Relaxed surfaces of SmBe2Co2 (I4/mmm)

Miller indices refer to the conventional cell with roughly a = 3.8 Å, c = 9.4 Å. A slab's termination, or an adsorbate's site, needn't be the most stable one. Unless it was free, the lattice is the bulk crystal's, which may come from another functional.

A (103) slab (20 Be, 20 Co and 10 Sm atoms), relaxed in r2SCAN:
50
Lattice="3.9096 0 0 0 14.737 0 0 0 26.112" pbc="T T F"
Be 0 0.221 7.874
Be 1.955 7.59 7.874
Sm 0 3.308 8.317
Sm 1.955 10.676 8.317
Be 0 6.414 8.421
Be 1.955 13.782 8.421
Co 1.955 5.519 8.608
Co 0 12.887 8.608
Co 1.955 1.167 8.661
Co 0 8.536 8.661
Be 1.955 4.35 10.304
Be 0 11.718 10.304
Co 1.955 2.266 10.632
Co 0 5.297 10.632
Co 0 9.634 10.632
Co 1.955 12.666 10.632
Sm 0 0.095 10.679
Sm 1.955 7.464 10.679
Be 0 3.152 11.198
Be 1.955 10.52 11.198
Be 1.955 1.233 12.585
Be 0 8.601 12.585
Co 0 6.409 12.855
Co 1.955 13.778 12.855
Sm 1.955 4.257 13.056
Sm 0 11.625 13.056
Co 0 2.105 13.256
Co 1.955 9.473 13.256
Be 1.955 7.281 13.527
Be 0 14.649 13.527
Be 0 5.362 14.914
Be 1.955 12.73 14.914
Sm 1.955 1.05 15.433
Sm 0 8.419 15.433
Co 0 3.216 15.48
Co 1.955 6.248 15.48
Co 1.955 10.585 15.48
Co 0 13.617 15.48
Be 1.955 4.164 15.808
Be 0 11.533 15.808
Co 1.955 2.995 17.504
Co 1.955 7.347 17.451
Co 0 10.364 17.504
Co 0 14.715 17.451
Be 0 2.1 17.691
Be 1.955 9.469 17.691
Sm 0 5.206 17.795
Sm 1.955 12.575 17.795
Be 1.955 0.924 18.238
Be 0 8.293 18.238
